Relaxed structures from a DFT study of interstitial H at the coincidence interface of RuAl(110) with Ta-terminated WC-type TaN(0001)

They can include metastable forms and reference structures, such as a clean host or a free molecule. Learned potentials proposed many of the starting structures, and made any amorphous part.

A periodic cell (Al72HN60Ru72Ta80), relaxed in r2SCAN with the first 64 atoms held:
285
Lattice="5.9655 8.4365 0 -11.931 8.4365 0 0.6049 -0.4314 24.0188" pbc="T T T"
Ru -0.198 3.877 0.05
Ru 2.674 3.873 0.046
Ru -9.371 7.977 0.029
Ru 2.785 8.096 0.05
Ru 5.657 8.091 0.046
Ru -6.388 12.195 0.029
Ru -3.021 3.96 0.136
Ru -6.536 7.944 0.085
Ru -0.039 8.178 0.136
Ru -3.553 12.163 0.085
Al -7.869 5.762 0.229
Al -4.887 9.981 0.229
Al 1.196 1.733 0.281
Al -4.742 5.963 0.293
Al 4.179 5.951 0.281
Al -1.648 6.105 0.28
Al -1.759 10.181 0.293
Al 1.334 10.323 0.28
Al -1.744 1.773 0.514
Al 1.239 5.992 0.514
Al -7.832 10.123 0.498
Al -4.849 14.341 0.498
N -7.121 5.087 20.329
N -4.138 9.305 20.329
N 0.288 2.91 20.411
N 2.993 4.179 20.408
N -2.124 4.574 20.388
N 0.577 5.854 20.417
N -4.454 6.329 20.361
N -9.497 6.762 20.38
N 3.271 7.128 20.411
N -1.829 7.568 20.38
N -6.803 8.029 20.374
N 5.976 8.397 20.408
N 0.858 8.792 20.388
N -9.223 9.69 20.395
N 3.56 10.072 20.417
N -1.472 10.547 20.361
N -6.514 10.981 20.38
N 1.154 11.786 20.38
N -3.82 12.247 20.374
N -6.24 13.908 20.395
Ta -5.48 4.962 21.841
Ta -7.744 6.663 21.811
Ta -5.074 7.925 21.828
Ta -2.498 9.18 21.841
Ta -4.761 10.881 21.811
Ta -2.091 12.143 21.828
Ta -0.699 1.495 21.908
Ta 2.005 2.802 21.868
Ta -3.192 3.158 21.86
Ta -0.463 4.375 21.855
Ta 2.284 5.713 21.908
Ta -2.798 6.119 21.855
Ta 4.987 7.02 21.868
Ta -0.21 7.376 21.86
Ta -10.173 8.265 21.854
Ta 2.52 8.593 21.855
Ta -7.499 9.578 21.879
Ta 0.185 10.337 21.855
Ta -7.19 12.484 21.854
Ta -4.517 13.796 21.879
Ru -2.602 7.623 24.012
Ru 0.381 11.841 24.012
Al -4.739 3.881 2.288
Ru -6.282 5.932 2.281
Ru -3.242 5.972 2.318
Al -10.756 8.017 2.331
Al -4.775 8.022 2.266
Al -1.756 8.099 2.287
Ru -6.263 10.116 2.334
Ru -3.299 10.15 2.28
Ru -0.259 10.19 2.318
Al -7.773 12.235 2.332
Al -1.792 12.24 2.267
Ru -3.28 14.334 2.334
Ru -0.244 1.738 2.409
Al -1.719 3.862 2.388
Al 1.211 3.878 2.355
Ru -0.288 5.988 2.384
Ru 2.739 5.956 2.409
Al -7.817 8.029 2.359
Al 1.265 8.08 2.387
Al 4.193 8.097 2.355
Ru -9.308 10.162 2.389
Ru 2.695 10.207 2.384
Al -4.834 12.247 2.36
Ru -6.325 14.38 2.389
Ru -3.267 3.85 4.449
Al -7.751 5.93 4.445
Al -4.766 5.941 4.429
Ru -9.263 8.043 4.432
Ru -6.252 8.035 4.406
Ru -3.271 8.051 4.408
Ru -0.284 8.069 4.447
Al -4.766 10.148 4.443
Al -1.783 10.159 4.428
Ru -6.279 12.261 4.433
Ru -3.269 12.254 4.408
Ru -0.288 12.27 4.409
Al -1.774 1.743 4.51
Al 1.191 1.737 4.534
Ru 2.693 3.841 4.457
Ru -0.287 3.858 4.478
Al -1.78 5.96 4.499
Al 1.209 5.962 4.51
Al 4.175 5.955 4.536
Ru 2.696 8.076 4.479
Ru 5.675 8.058 4.457
Al -7.752 10.147 4.458
Al 1.202 10.179 4.5
Al -4.769 14.365 4.46
Al -4.765 3.824 6.545
Ru -6.267 5.925 6.547
Al -7.754 8.042 6.48
Al -4.769 8.036 6.521
Al -1.779 8.041 6.541
Al -10.723 8.066 6.55
Ru -3.281 10.142 6.546
Al -4.767 12.26 6.486
Al -1.787 12.255 6.525
Ru -0.297 1.747 6.618
Al -1.787 3.849 6.601
Al 1.201 3.85 6.564
Ru -3.281 5.935 6.582
Ru -0.284 5.956 6.621
Ru 2.686 5.966 6.619
Al 1.195 8.068 6.601
Al 4.185 8.068 6.566
Ru -9.221 10.174 6.577
Ru -6.259 10.151 6.556
Ru -0.299 10.154 6.582
Ru 2.698 10.174 6.622
Al -7.739 12.285 6.551
Ru -6.235 14.391 6.58
Ru -3.277 14.368 6.561
Al -4.833 5.902 8.629
Ru -9.187 8.049 8.626
Ru -6.325 8.041 8.612
Al -1.848 10.135 8.635
Ru -6.201 12.267 8.629
Ru -3.336 12.255 8.623
Al 1.269 1.745 8.661
Ru -3.301 3.823 8.739
Ru -0.261 3.864 8.721
Ru 2.695 3.875 8.665
Al -7.763 5.895 8.668
Al -1.792 5.908 8.742
Al 4.251 5.965 8.661
Ru -3.272 7.999 8.659
Ru -0.32 8.045 8.739
Ru 2.72 8.084 8.723
Ru 5.68 8.091 8.667
Al -4.78 10.111 8.659
Al 1.187 10.128 8.744
Al -7.735 10.2 8.674
Ru -0.296 12.217 8.667
Al -4.746 14.413 8.686
Al -1.761 1.769 8.761
Al 1.219 5.99 8.76
Al -4.844 7.919 10.463
Al -10.685 8.095 10.527
Al -1.857 12.228 10.51
Al -7.709 12.324 10.526
Al -1.76 3.845 10.739
Al -7.744 8.051 10.738
Al 1.215 8.07 10.74
Al -4.753 12.278 10.744
Al -4.889 3.64 10.787
Al 1.337 3.991 10.764
Al -1.899 7.855 10.788
Al 4.32 8.211 10.765
Ru -0.036 1.849 10.914
Ru -3.54 5.816 10.925
Ru 2.941 6.073 10.913
Ru -0.574 10.044 10.928
Ru -6.384 5.852 10.987
Ru -0.227 5.935 11.042
Ru -3.382 10.076 10.953
Ru -9.137 10.195 10.991
Ru -6.283 10.201 10.951
Ru 2.752 10.156 11.042
Ru -6.16 14.414 10.991
Ru -3.282 14.415 10.98
H -4.86 9.385 11.745
Ta -5.114 7.884 13.149
Ta -2.138 12.113 13.149
Ta -0.805 1.469 13.21
Ta 1.922 2.694 13.208
Ta -3.093 3.266 13.21
Ta -0.413 4.426 13.205
Ta -5.357 4.969 13.221
Ta 2.177 5.688 13.21
Ta -2.687 6.23 13.208
Ta -7.789 6.588 13.182
Ta 4.903 6.911 13.209
Ta -0.112 7.487 13.213
Ta -10.247 8.256 13.151
Ta 2.571 8.642 13.205
Ta -2.358 9.196 13.227
Ta -7.549 9.56 13.188
Ta 0.299 10.441 13.208
Ta -4.797 10.834 13.216
Ta -7.264 12.471 13.152
Ta -4.561 13.781 13.178
N -7.11 5.079 14.648
N -6.836 8.013 14.64
N -9.254 9.668 14.646
N -6.55 10.941 14.643
N -3.855 12.234 14.646
N -6.274 13.887 14.649
N -3.568 15.159 14.639
N 0.26 2.883 14.679
N -4.735 3.391 14.709
N 2.963 4.17 14.652
N -2.07 4.632 14.689
N 0.555 5.871 14.684
N -4.418 6.341 14.656
N 3.243 7.101 14.68
N -1.751 7.613 14.71
N 5.946 8.389 14.651
N 0.915 8.848 14.693
N -4.124 9.302 14.651
N 3.538 10.088 14.684
N -1.43 10.561 14.659
Ta -0.707 1.503 16.098
Ta 1.98 2.776 16.087
Ta -3.071 3.217 16.101
Ta -0.4 4.462 16.1
Ta -5.444 4.927 16.086
Ta 2.276 5.721 16.098
Ta -2.762 6.185 16.094
Ta -7.837 6.609 16.065
Ta 4.962 6.994 16.088
Ta -0.088 7.435 16.102
Ta -5.144 7.883 16.057
Ta -10.244 8.266 16.063
Ta 2.583 8.68 16.101
Ta -2.461 9.146 16.088
Ta -7.547 9.547 16.073
Ta 0.222 10.402 16.095
Ta -4.854 10.828 16.073
Ta -2.16 12.101 16.058
Ta -7.261 12.485 16.065
Ta -4.566 13.766 16.072
N 0.294 2.911 17.541
N 2.985 4.186 17.533
N -2.084 4.614 17.537
N -7.141 5.062 17.505
N 0.597 5.868 17.543
N -4.457 6.33 17.515
N -9.535 6.739 17.511
N 3.277 7.129 17.541
N -1.779 7.579 17.532
N -6.838 8.018 17.506
N 5.968 8.404 17.533
N 0.899 8.832 17.538
N -4.159 9.279 17.506
N -9.237 9.677 17.522
N 3.58 10.086 17.543
N -1.474 10.549 17.516
N -6.553 10.957 17.514
N 1.204 11.798 17.531
N -3.856 12.237 17.509
N -6.255 13.896 17.522
Ta -7.831 6.617 18.94
Ta -5.145 7.881 18.943
Ta -4.849 10.835 18.942
Ta -2.162 12.1 18.943
Ta -0.701 1.506 18.996
Ta 1.991 2.782 18.976
Ta -3.088 3.195 18.977
Ta -0.405 4.46 18.982
Ta -5.451 4.92 18.954
Ta 2.281 5.724 18.996
Ta -2.78 6.163 18.966
Ta 4.974 7 18.976
Ta -0.106 7.413 18.978
Ta -10.229 8.284 18.964
Ta 2.577 8.678 18.983
Ta -2.468 9.138 18.955
Ta -7.535 9.562 18.969
Ta 0.203 10.381 18.967
Ta -7.246 12.502 18.965
Ta -4.552 13.781 18.969

A slab (Al72HN60Ru72Ta80), relaxed in r2SCAN with the first 64 atoms held:
285
Lattice="5.9655 8.4365 0 -11.931 8.4365 0 0 0 34.61" pbc="T T F"
N -7.121 5.087 13.635
N -4.138 9.305 13.635
N 0.288 2.91 13.717
N -2.124 4.574 13.695
N 0.577 5.854 13.723
N -4.454 6.329 13.667
N -9.497 6.762 13.686
N 3.271 7.128 13.717
N -1.829 7.568 13.686
N -6.803 8.029 13.68
N 0.858 8.792 13.695
N -9.223 9.69 13.701
N 3.56 10.072 13.723
N -1.472 10.547 13.667
N -6.514 10.981 13.686
N 1.154 11.786 13.686
N -3.82 12.247 13.68
N -8.938 12.615 13.714
N -6.24 13.908 13.701
N -5.955 16.833 13.714
Ta -5.48 4.962 15.148
Ta -7.744 6.663 15.117
Ta -5.074 7.925 15.134
Ta -2.498 9.18 15.148
Ta -4.761 10.881 15.117
Ta -2.091 12.143 15.134
Ta -0.699 1.495 15.214
Ta -3.192 3.158 15.166
Ta -0.463 4.375 15.161
Ta 2.284 5.713 15.214
Ta -2.798 6.119 15.161
Ta -0.21 7.376 15.166
Ta -10.173 8.265 15.16
Ta 2.52 8.593 15.161
Ta -7.499 9.578 15.185
Ta 0.185 10.337 15.161
Ta -9.926 11.238 15.174
Ta -7.19 12.484 15.16
Ta -4.517 13.796 15.185
Ta -6.944 15.456 15.174
Ru -2.602 7.623 17.318
Ru 0.381 11.841 17.318
Ru 0.407 3.446 17.375
Ru -8.766 7.546 17.354
Ru -5.931 7.513 17.41
Ru 3.39 7.664 17.375
Ru -2.948 11.731 17.41
Ru -5.783 11.764 17.354
Ru -8.652 11.877 17.371
Ru -5.669 16.095 17.371
Ru -2.416 3.528 17.461
Ru 0.566 7.746 17.461
Al -7.264 5.331 17.554
Al -4.137 5.532 17.618
Al -1.043 5.674 17.604
Al -4.282 9.549 17.554
Al -10.13 9.738 17.606
Al -1.155 9.75 17.618
Al 1.939 9.892 17.604
Al -7.148 13.956 17.606
Al -1.139 1.342 17.839
Al 1.844 5.56 17.839
Al -7.227 9.692 17.823
Al -4.244 13.91 17.823
H 0.299 2.922 5.448
Ta -0.707 1.5 6.526
Ta -3.086 3.211 6.515
Ta -0.404 4.5 6.523
Ta -5.461 4.901 6.502
Ta 2.295 5.746 6.521
Ta -2.775 6.163 6.509
Ta -7.845 6.592 6.502
Ta -0.095 7.42 6.513
Ta -5.159 7.86 6.497
Ta -10.229 8.269 6.517
Ta 2.594 8.693 6.519
Ta -2.477 9.119 6.502
Ta -7.55 9.547 6.51
Ta 0.205 10.382 6.505
Ta -4.863 10.812 6.502
Ta -9.909 11.225 6.524
Ta -2.18 12.073 6.503
Ta -7.258 12.492 6.514
Ta -4.565 13.762 6.506
Ta -6.955 15.449 6.52
N 0.303 2.928 7.979
N -2.085 4.618 7.98
N 0.6 5.884 7.986
N -4.466 6.309 7.97
N 3.284 7.144 7.99
N -1.781 7.571 7.975
N -6.849 8.001 7.97
N 0.9 8.834 7.981
N -4.166 9.265 7.968
N -9.235 9.682 7.982
N 3.581 10.093 7.987
N -1.482 10.527 7.971
N -6.553 10.953 7.977
N 1.203 11.788 7.975
N -3.867 12.22 7.971
N -8.938 12.634 7.987
N -1.183 13.483 7.969
N -6.256 13.902 7.983
N -3.572 15.172 7.976
N -5.963 16.847 7.987
Ta -0.691 1.524 9.399
Ta -3.075 3.21 9.391
Ta -0.393 4.474 9.394
Ta -5.456 4.906 9.374
Ta 2.292 5.741 9.401
Ta -2.775 6.167 9.383
Ta -7.841 6.6 9.374
Ta -0.093 7.429 9.391
Ta -5.157 7.863 9.371
Ta -10.232 8.283 9.391
Ta 2.589 8.692 9.397
Ta -2.473 9.124 9.374
Ta -7.543 9.551 9.385
Ta 0.208 10.385 9.381
Ta -4.858 10.818 9.374
Ta -9.936 11.23 9.395
Ta -2.174 12.082 9.373
Ta -7.248 12.5 9.391
Ta -4.561 13.769 9.384
Ta -6.953 15.447 9.398
N 0.299 2.922 10.844
N -2.086 4.609 10.834
N -7.142 5.055 10.812
N 0.6 5.872 10.842
N -4.462 6.314 10.817
N 3.281 7.139 10.846
N -1.784 7.57 10.826
N -6.844 8.014 10.819
N 0.896 8.828 10.834
N -4.16 9.273 10.812
N -9.232 9.688 10.837
N 3.583 10.091 10.843
N -1.479 10.532 10.817
N -6.55 10.957 10.828
N 1.199 11.788 10.825
N -3.861 12.232 10.82
N -8.943 12.635 10.844
N -6.249 13.906 10.837
N -3.568 15.175 10.827
N -5.961 16.854 10.844
Ta -7.831 6.614 12.25
Ta -4.848 10.832 12.25
Ta -0.701 1.511 12.303
Ta -3.09 3.194 12.278
Ta -0.406 4.463 12.285
Ta -5.453 4.913 12.256
Ta 2.282 5.729 12.303
Ta -2.781 6.159 12.267
Ta -0.107 7.413 12.278
Ta -5.145 7.876 12.25
Ta -10.227 8.287 12.277
Ta 2.577 8.681 12.286
Ta -2.47 9.132 12.256
Ta -7.533 9.563 12.28
Ta 0.201 10.377 12.267
Ta -9.938 11.224 12.285
Ta -2.162 12.095 12.251
Ta -7.244 12.505 12.277
Ta -4.55 13.781 12.28
Ta -6.955 15.442 12.286
Al -4.137 3.451 19.609
Ru -5.681 5.506 19.606
Ru -2.642 5.545 19.636
Al -4.176 7.595 19.6
Al -1.154 7.669 19.609
Ru -2.698 9.725 19.606
Ru 0.341 9.764 19.636
Al -1.193 11.813 19.6
Ru 0.361 1.3 19.729
Al -1.114 3.431 19.715
Al 1.818 3.441 19.68
Ru 3.344 5.518 19.729
Ru 0.319 5.556 19.703
Al -10.144 7.585 19.671
Al -7.214 7.597 19.697
Al 1.869 7.649 19.715
Al 4.8 7.659 19.679
Ru -8.698 9.727 19.715
Ru -5.662 9.684 19.665
Ru 3.301 9.774 19.703
Al -7.161 11.804 19.671
Al -4.231 11.815 19.697
Ru -5.715 13.945 19.715
Ru -2.679 13.902 19.665
Al -4.165 5.52 21.742
Ru -2.668 7.63 21.739
Al -1.182 9.739 21.742
Ru 0.315 11.849 21.739
Al -1.165 1.312 21.815
Ru -2.672 3.419 21.771
Ru 0.326 3.423 21.802
Al -7.143 5.503 21.776
Al -1.186 5.528 21.799
Al 1.818 5.53 21.815
Ru -8.651 7.607 21.789
Ru -5.655 7.612 21.761
Ru 0.31 7.637 21.771
Ru 3.309 7.641 21.802
Al -7.153 9.717 21.794
Al -4.16 9.721 21.776
Al 1.797 9.746 21.799
Ru -8.636 11.838 21.795
Ru -5.668 11.826 21.789
Ru -2.673 11.831 21.761
Al -4.17 13.935 21.794
Ru -5.653 16.056 21.795
Al -10.131 9.732 21.853
Al -7.148 13.951 21.853
Ru 0.308 1.302 23.932
Al -4.169 3.407 23.87
Al -1.181 3.416 23.89
Al 1.809 3.408 23.908
Ru -5.648 5.516 23.886
Ru -2.681 5.518 23.892
Ru 0.313 5.524 23.91
Ru 3.291 5.52 23.932
Al -10.131 7.622 23.904
Al -7.145 7.616 23.883
Al -4.157 7.627 23.864
Al -1.186 7.626 23.87
Al 1.801 7.634 23.89
Al 4.792 7.626 23.908
Ru -8.63 9.728 23.923
Ru -5.656 9.726 23.899
Ru -2.665 9.735 23.886
Ru 0.302 9.736 23.892
Ru 3.296 9.742 23.909
Al -7.148 11.841 23.904
Al -4.162 11.834 23.883
Al -1.174 11.845 23.864
Ru -5.647 13.947 23.923
Ru -2.673 13.944 23.899
Al -1.186 1.3 26.023
Ru -2.676 3.412 25.984
Ru 0.309 3.41 25.997
Al -7.143 5.514 25.995
Al -4.165 5.516 25.998
Al -1.182 5.518 26.002
Al 1.796 5.518 26.023
Ru -8.633 7.621 25.993
Ru -5.651 7.622 25.978
Ru -2.673 7.625 25.975
Ru 0.307 7.63 25.984
Ru 3.291 7.628 25.997
Al -10.124 9.734 26.026
Al -7.141 9.732 26.015
Al -4.16 9.732 25.995
Al -1.183 9.734 25.998
Al 1.801 9.736 26.002
Ru -8.635 11.844 26.005
Ru -5.65 11.839 25.993
Ru -2.668 11.84 25.978
Ru 0.31 11.843 25.975
Al -7.142 13.953 26.026
Al -4.158 13.951 26.015
Ru -5.652 16.062 26.004
Ru 0.308 1.296 28.112
Al -4.167 3.407 28.069
Al -1.188 3.404 28.077
Al 1.8 3.405 28.087
Ru -5.655 5.515 28.09
Ru -2.674 5.517 28.092
Ru 0.302 5.516 28.105
Ru 3.291 5.515 28.112
Al -10.121 7.628 28.086
Al -7.137 7.627 28.073
Al -4.161 7.623 28.066
Al -1.185 7.625 28.069
Al 1.795 7.622 28.077
Al 4.782 7.623 28.087
Ru -8.629 9.734 28.111
Ru -5.644 9.733 28.098
Ru -2.672 9.733 28.09
Ru 0.308 9.735 28.092
Ru 3.285 9.734 28.105
Al -7.139 11.846 28.087
Al -4.155 11.846 28.073
Al -1.178 11.841 28.066
Ru -5.646 13.952 28.111
Ru -2.662 13.952 28.098

A slab (Al72HN60Ru72Ta80), relaxed in r2SCAN with the first 64 atoms held:
285
Lattice="5.9655 8.4365 0 -11.931 8.4365 0 0 0 34.61" pbc="T T F"
N -7.121 5.087 13.635
N -4.138 9.305 13.635
N 0.288 2.91 13.717
N -2.124 4.574 13.695
N 0.577 5.854 13.723
N -4.454 6.329 13.667
N -9.497 6.762 13.686
N 3.271 7.128 13.717
N -1.829 7.568 13.686
N -6.803 8.029 13.68
N 0.858 8.792 13.695
N -9.223 9.69 13.701
N 3.56 10.072 13.723
N -1.472 10.547 13.667
N -6.514 10.981 13.686
N 1.154 11.786 13.686
N -3.82 12.247 13.68
N -8.938 12.615 13.714
N -6.24 13.908 13.701
N -5.955 16.833 13.714
Ta -5.48 4.962 15.148
Ta -7.744 6.663 15.117
Ta -5.074 7.925 15.134
Ta -2.498 9.18 15.148
Ta -4.761 10.881 15.117
Ta -2.091 12.143 15.134
Ta -0.699 1.495 15.214
Ta -3.192 3.158 15.166
Ta -0.463 4.375 15.161
Ta 2.284 5.713 15.214
Ta -2.798 6.119 15.161
Ta -0.21 7.376 15.166
Ta -10.173 8.265 15.16
Ta 2.52 8.593 15.161
Ta -7.499 9.578 15.185
Ta 0.185 10.337 15.161
Ta -9.926 11.238 15.174
Ta -7.19 12.484 15.16
Ta -4.517 13.796 15.185
Ta -6.944 15.456 15.174
Ru -2.602 7.623 17.318
Ru 0.381 11.841 17.318
Ru 0.407 3.446 17.375
Ru -8.766 7.546 17.354
Ru -5.931 7.513 17.41
Ru 3.39 7.664 17.375
Ru -2.948 11.731 17.41
Ru -5.783 11.764 17.354
Ru -8.652 11.877 17.371
Ru -5.669 16.095 17.371
Ru -2.416 3.528 17.461
Ru 0.566 7.746 17.461
Al -7.264 5.331 17.554
Al -4.137 5.532 17.618
Al -1.043 5.674 17.604
Al -4.282 9.549 17.554
Al -10.13 9.738 17.606
Al -1.155 9.75 17.618
Al 1.939 9.892 17.604
Al -7.148 13.956 17.606
Al -1.139 1.342 17.839
Al 1.844 5.56 17.839
Al -7.227 9.692 17.823
Al -4.244 13.91 17.823
Ta -0.691 1.522 6.522
Ta -3.074 3.207 6.514
Ta -0.391 4.473 6.52
Ta -5.459 4.899 6.502
Ta 2.292 5.741 6.522
Ta -2.775 6.161 6.508
Ta -7.848 6.593 6.503
Ta -0.091 7.425 6.514
Ta -5.162 7.856 6.5
Ta -10.237 8.279 6.515
Ta 2.591 8.691 6.52
Ta -2.476 9.117 6.502
Ta -7.552 9.546 6.509
Ta 0.208 10.379 6.508
Ta -4.865 10.811 6.503
Ta -9.939 11.228 6.521
Ta -2.179 12.074 6.5
Ta -7.254 12.497 6.515
Ta -4.569 13.764 6.509
Ta -6.956 15.446 6.521
N 0.303 2.928 7.991
N -2.081 4.614 7.983
N 0.602 5.879 7.989
N -4.464 6.308 7.97
N 3.286 7.146 7.991
N -1.781 7.57 7.976
N -6.851 8.002 7.971
N 0.902 8.832 7.983
N -4.166 9.265 7.968
N -9.24 9.685 7.985
N 3.585 10.097 7.989
N -1.481 10.527 7.97
N -6.555 10.953 7.977
N 1.202 11.788 7.976
N -3.868 12.22 7.971
N -8.943 12.634 7.99
N -1.183 13.483 7.968
N -6.258 13.903 7.985
N -3.572 15.171 7.977
N -5.961 16.852 7.99
Ta -0.691 1.524 9.401
Ta -3.075 3.209 9.39
Ta -0.392 4.474 9.397
Ta -5.456 4.905 9.374
Ta 2.292 5.742 9.401
Ta -2.774 6.166 9.381
Ta -7.841 6.6 9.374
Ta -0.092 7.428 9.39
Ta -5.157 7.863 9.372
Ta -10.232 8.282 9.391
Ta 2.591 8.692 9.397
Ta -2.473 9.124 9.374
Ta -7.545 9.551 9.384
Ta 0.209 10.384 9.381
Ta -4.859 10.818 9.374
Ta -9.936 11.23 9.397
Ta -2.174 12.081 9.372
Ta -7.249 12.5 9.391
Ta -4.562 13.769 9.384
Ta -6.953 15.448 9.397
N 0.299 2.922 10.847
N -2.086 4.61 10.835
N -7.142 5.055 10.812
N 0.6 5.873 10.844
N -4.462 6.313 10.817
N 3.282 7.14 10.847
N -1.784 7.57 10.825
N -6.844 8.014 10.819
N 0.896 8.828 10.835
N -4.16 9.273 10.812
N -9.232 9.688 10.838
N 3.583 10.091 10.844
N -1.479 10.532 10.817
N -6.551 10.957 10.828
N 1.199 11.788 10.825
N -3.861 12.232 10.819
N -8.943 12.635 10.845
N -6.249 13.906 10.838
N -3.568 15.175 10.828
N -5.96 16.853 10.845
Ta -7.831 6.614 12.25
Ta -4.848 10.832 12.25
Ta -0.7 1.511 12.303
Ta -3.09 3.194 12.278
Ta -0.406 4.463 12.286
Ta -5.453 4.913 12.256
Ta 2.282 5.729 12.303
Ta -2.781 6.159 12.267
Ta -0.107 7.413 12.278
Ta -5.145 7.876 12.25
Ta -10.227 8.287 12.277
Ta 2.577 8.681 12.286
Ta -2.47 9.131 12.256
Ta -7.533 9.563 12.28
Ta 0.201 10.377 12.267
Ta -9.938 11.224 12.286
Ta -2.162 12.094 12.25
Ta -7.244 12.506 12.277
Ta -4.55 13.781 12.28
Ta -6.955 15.442 12.286
Al -4.138 3.453 19.608
Ru -5.681 5.509 19.606
Ru -2.642 5.548 19.635
Al -4.176 7.597 19.599
Al -1.155 7.671 19.609
Ru -2.698 9.727 19.607
Ru 0.341 9.766 19.636
Al -1.193 11.816 19.599
Ru 0.362 1.303 19.73
Al -1.112 3.434 19.713
Al 1.818 3.443 19.678
Ru 3.345 5.521 19.73
Ru 0.319 5.56 19.702
Al -10.144 7.588 19.669
Al -7.214 7.6 19.697
Al 1.87 7.652 19.714
Al 4.801 7.662 19.679
Ru -8.698 9.73 19.716
Ru -5.662 9.687 19.666
Ru 3.302 9.778 19.704
Al -7.161 11.806 19.67
Al -4.231 11.818 19.697
Ru -5.715 13.948 19.715
Ru -2.679 13.905 19.665
Al -4.165 5.526 21.741
Ru -2.667 7.636 21.738
Al -1.182 9.744 21.745
Ru 0.315 11.853 21.738
Al -1.162 1.317 21.819
Ru -2.671 3.424 21.769
Ru 0.327 3.428 21.8
Al -7.144 5.508 21.776
Al -1.185 5.533 21.798
Al 1.818 5.536 21.815
Ru -8.651 7.614 21.788
Ru -5.656 7.618 21.761
Ru 0.31 7.643 21.77
Ru 3.31 7.647 21.802
Al -7.155 9.723 21.799
Al -4.16 9.727 21.778
Al 1.797 9.751 21.8
Ru -8.636 11.843 21.793
Ru -5.668 11.831 21.789
Ru -2.672 11.836 21.76
Al -4.17 13.941 21.795
Ru -5.652 16.062 21.794
Al -10.13 9.738 21.856
Al -7.147 13.956 21.854
Ru 0.313 1.31 23.939
Al -4.169 3.414 23.867
Al -1.178 3.422 23.886
Al 1.809 3.416 23.907
Ru -5.648 5.523 23.885
Ru -2.68 5.525 23.891
Ru 0.313 5.532 23.909
Ru 3.291 5.529 23.931
Al -10.13 7.629 23.905
Al -7.147 7.624 23.881
Al -4.156 7.634 23.861
Al -1.185 7.633 23.87
Al 1.8 7.642 23.887
Al 4.795 7.634 23.905
Ru -8.634 9.735 23.931
Ru -5.655 9.733 23.901
Ru -2.665 9.741 23.889
Ru 0.302 9.744 23.895
Ru 3.297 9.75 23.911
Al -7.15 11.847 23.9
Al -4.16 11.841 23.88
Al -1.174 11.851 23.863
Ru -5.646 13.953 23.924
Ru -2.672 13.951 23.9
Al -1.179 1.306 26.019
Ru -2.676 3.421 25.976
Ru 0.308 3.421 25.996
Al -7.142 5.521 25.996
Al -4.164 5.523 25.995
Al -1.183 5.528 26.003
Al 1.797 5.527 26.022
Ru -8.633 7.627 25.997
Ru -5.65 7.628 25.971
Ru -2.674 7.633 25.974
Ru 0.309 7.639 25.983
Ru 3.292 7.636 25.989
Al -7.146 9.738 26.013
Al -4.162 9.74 26.001
Al -1.181 9.741 26.003
Al 1.803 9.744 26.007
Ru -5.649 11.847 25.985
Ru -2.667 11.846 25.977
Ru -8.635 11.854 26.002
Ru 0.312 11.851 25.973
Al -7.141 13.961 26.026
Al -4.157 13.954 26.017
Ru -5.65 16.069 26.007
Al -10.125 9.744 26.056
Al -4.158 3.405 28.066
Al -1.191 3.431 28.068
Al 1.796 3.421 28.073
Ru -5.648 5.514 28.086
Ru -2.682 5.532 28.09
Ru 0.306 5.533 28.103
Ru 3.288 5.521 28.111
Al -10.12 7.604 28.069
Al -7.132 7.618 28.066
Al -4.171 7.642 28.064
Al -1.186 7.637 28.069
Al 1.806 7.64 28.076
Al 4.779 7.616 28.079
Ru -5.672 9.743 28.091
Ru -2.675 9.74 28.092
Ru 0.315 9.74 28.095
Ru 3.316 9.746 28.096
Al -4.16 11.844 28.071
Al -1.171 11.84 28.066
Al -7.141 11.86 28.077
Ru -2.657 13.945 28.098
Ru -5.648 13.951 28.113
Ru 0.289 1.304 28.169
Ru -8.614 9.739 28.168
H -10.127 9.351 29.058
